Relaxed structures: V(110) on La-ended La2SiO5(010) (X1 oxyorthosilicate structure)

The metal film is strained to fit the substrate, and the learned potential PET-MAD placed it. DFT then relaxed the substrate's upper half and the film's two nearest planes, with the rest of the film rigid.

The interface (16 La, 40 O, 8 Si and 40 V atoms), relaxed in r2SCAN+rVV10:
104
Lattice="7.0313 0 0 2.9526 8.806 0 0 0 33.5684" pbc="T T F"
O 2.617 0.568 5.5
O 3.69 7.233 5.8
O 7.977 7.459 6.141
Si 4.414 8.622 6.276
O 2.102 5.086 6.354
La 6.723 4.484 6.644
Si 2.289 6.706 6.583
O 7.289 0.803 6.786
La 4.588 0.858 6.802
O 4.977 3.192 6.811
O 5.32 8.224 7.728
O 2.571 6.842 8.183
La 3.194 4.381 8.369
O 5.388 5.584 8.367
O 7.787 3.578 8.479
O 3.207 1.915 8.947
Si 5.433 7.104 8.93
La 0.941 1.282 8.968
O 5.58 0.983 9.232
O 6.78 7.083 9.864
O 4.339 7.59 10.015
Si 4.402 1.766 10.079
O 4.752 3.325 10.449
La 6.888 4.609 10.467
O 2.148 5.282 10.501
La 9.002 7.651 10.564
O 0.614 0.857 11.379
O 4.041 0.889 11.376
La 5.482 7.832 12.122
O 8.11 3.354 12.268
La 3.38 4.519 12.341
O 5.646 5.406 12.32
Si 0.895 1.774 12.667
O 3.268 6.953 12.701
O 7.793 7.562 12.948
O 2.138 1.161 13.537
O 6.708 1.849 13.784
Si 9.083 7.025 13.8
O 4.331 3.372 14.287
La 6.574 4.326 14.323
O 1.864 5.458 14.256
La 4.536 0.923 14.415
O 9.339 8.049 14.999
O 5.872 8.079 15.311
La 0.98 0.972 15.781
La 3.055 4.285 16.06
O 5.306 5.591 16.113
O 7.828 3.416 16.166
Si 5.541 7.133 16.588
O 5.725 1.095 16.747
O 3.171 1.778 16.831
O 4.228 7.851 17.336
Si 4.601 1.86 17.628
O 4.846 3.45 17.816
O 2.074 5.522 17.823
O 6.665 7.101 17.791
La 7.021 4.522 18.299
La 8.938 7.793 18.46
O 4.562 1.086 19.066
La 2.374 0.035 19.398
La 3.521 4.694 19.497
O 1.267 3.487 20.227
O 3.755 7.039 20.279
O 5.788 5.003 20.402
V 5.031 1.317 21.062
V 7.385 2.105 21.46
V 7.482 4.878 21.571
V 5.323 6.531 21.619
V 3.086 8.401 21.63
V 2.63 3.127 21.746
V 5.097 3.722 21.829
V 2.782 5.967 21.834
V 7.64 7.569 21.761
V 2.682 0.557 22.012
V 5.966 0.53 23.654
V 6.266 3.104 23.741
V 6.396 5.739 23.743
V 1.341 1.357 23.762
V 3.82 2.243 23.77
V 1.598 4.004 23.751
V 3.99 4.864 23.791
V 8.789 6.686 23.766
V 4.152 7.53 23.782
V 6.564 8.37 23.865
V 2.496 0.482 25.864
V 4.901 1.363 25.864
V 7.305 2.243 25.864
V 2.679 3.124 25.864
V 5.083 4.004 25.864
V 7.488 4.885 25.864
V 2.861 5.766 25.864
V 5.266 6.646 25.864
V 7.671 7.527 25.864
V 3.044 8.407 25.864
V 6.012 0.482 27.968
V 1.385 1.363 27.968
V 3.79 2.243 27.968
V 6.194 3.124 27.968
V 1.568 4.004 27.968
V 3.972 4.885 27.968
V 6.377 5.766 27.968
V 8.782 6.646 27.968
V 4.155 7.527 27.968
V 6.56 8.407 27.968

The strained film alone (40 V atoms), relaxed in r2SCAN+rVV10:
40
Lattice="7.0313 0 0 2.9526 8.806 0 0 0 33.5684" pbc="T T F"
V 2.421 0.454 21.73
V 7.304 2.218 21.714
V 2.6 3.169 21.738
V 7.507 4.902 21.72
V 5.274 6.58 21.732
V 7.645 7.59 21.746
V 4.849 1.429 21.764
V 5.077 3.993 21.755
V 2.831 5.818 21.756
V 3.03 8.399 21.763
V 5.99 0.501 23.748
V 3.758 2.266 23.746
V 6.186 3.12 23.749
V 3.962 4.89 23.747
V 6.378 5.76 23.746
V 6.537 8.425 23.737
V 1.366 1.356 23.753
V 1.552 4.019 23.76
V 8.769 6.675 23.759
V 4.152 7.513 23.757
V 2.496 0.482 25.864
V 4.901 1.363 25.864
V 7.305 2.243 25.864
V 2.679 3.124 25.864
V 5.083 4.004 25.864
V 7.488 4.885 25.864
V 2.861 5.766 25.864
V 5.266 6.646 25.864
V 7.671 7.527 25.864
V 3.044 8.407 25.864
V 6.012 0.482 27.968
V 1.385 1.363 27.968
V 3.79 2.243 27.968
V 6.194 3.124 27.968
V 1.568 4.004 27.968
V 3.972 4.885 27.968
V 6.377 5.766 27.968
V 8.782 6.646 27.968
V 4.155 7.527 27.968
V 6.56 8.407 27.968

The substrate's slab alone (16 La, 40 O and 8 Si atoms), relaxed in r2SCAN+rVV10:
64
Lattice="7.0313 0 0 2.9526 8.806 0 0 0 33.5684" pbc="T T F"
O 2.617 0.568 5.5
O 3.69 7.233 5.8
O 7.977 7.459 6.141
Si 4.414 8.622 6.276
O 2.102 5.086 6.354
La 6.723 4.484 6.644
Si 2.289 6.706 6.583
O 7.289 0.803 6.786
La 4.588 0.858 6.802
O 4.977 3.192 6.811
O 5.32 8.224 7.728
O 2.571 6.842 8.183
La 3.194 4.381 8.369
O 5.388 5.584 8.367
O 7.787 3.578 8.479
O 3.207 1.915 8.947
Si 5.433 7.104 8.93
La 0.941 1.282 8.968
O 5.58 0.983 9.232
O 6.78 7.083 9.864
O 4.339 7.59 10.015
Si 4.402 1.766 10.079
O 4.752 3.325 10.449
La 6.888 4.609 10.467
O 2.148 5.282 10.501
La 9.002 7.651 10.564
O 0.614 0.857 11.379
O 4.041 0.889 11.376
La 5.482 7.832 12.122
O 8.11 3.354 12.268
La 3.38 4.519 12.341
O 5.646 5.406 12.32
Si 0.895 1.774 12.667
O 3.283 6.984 12.775
O 7.831 7.571 12.915
O 2.147 1.179 13.518
O 6.706 1.792 13.766
Si 9.061 7.005 13.836
O 4.338 3.321 14.171
La 4.503 0.957 14.342
La 6.569 4.299 14.269
O 1.845 5.434 14.259
O 5.835 7.912 15.052
O 9.223 7.978 15.122
La 0.997 0.975 15.729
O 5.125 5.47 15.907
O 7.824 3.319 16.047
La 3.049 4.144 16.075
Si 5.516 6.99 16.335
O 3.269 1.675 16.451
O 5.813 1.266 16.901
O 4.33 7.793 17.196
O 6.694 6.799 17.457
Si 4.403 1.666 17.665
O 2.128 5.362 17.801
La 8.902 7.662 17.831
O 4.443 3.22 18.178
La 6.877 4.27 18.257
O 4.141 0.523 18.777
La 5.298 7.689 19.444
O 5.493 5.557 19.736
O 3.088 7.181 19.732
O 1.265 3.601 19.755
La 3.172 4.736 19.773

The strained film alone (40 V atoms), relaxed in r2SCAN+rVV10:
40
Lattice="7.0313 0 0 2.9526 8.806 0 0 0 33.5684" pbc="T T F"
V 2.291 0.783 21.81
V 4.696 1.663 21.81
V 7.1 2.544 21.81
V 2.474 3.425 21.81
V 4.878 4.305 21.81
V 7.283 5.186 21.81
V 2.656 6.066 21.81
V 5.061 6.947 21.81
V 7.466 7.827 21.81
V 9.87 8.708 21.81
V 5.806 0.783 23.812
V 1.18 1.663 23.812
V 3.584 2.544 23.812
V 5.989 3.425 23.812
V 8.394 4.305 23.812
V 3.767 5.186 23.812
V 6.172 6.066 23.812
V 8.576 6.947 23.812
V 3.95 7.828 23.812
V 6.354 8.708 23.812
V 2.291 0.783 25.923
V 4.695 1.664 25.923
V 7.1 2.544 25.923
V 2.473 3.425 25.923
V 4.878 4.305 25.923
V 7.283 5.186 25.923
V 2.656 6.067 25.923
V 5.061 6.947 25.923
V 7.465 7.828 25.923
V 9.87 8.708 25.923
V 5.806 0.783 28.027
V 1.18 1.664 28.027
V 3.584 2.544 28.027
V 5.989 3.425 28.027
V 8.394 4.305 28.027
V 3.767 5.186 28.027
V 6.172 6.067 28.027
V 8.576 6.947 28.027
V 3.95 7.828 28.027
V 6.354 8.709 28.027
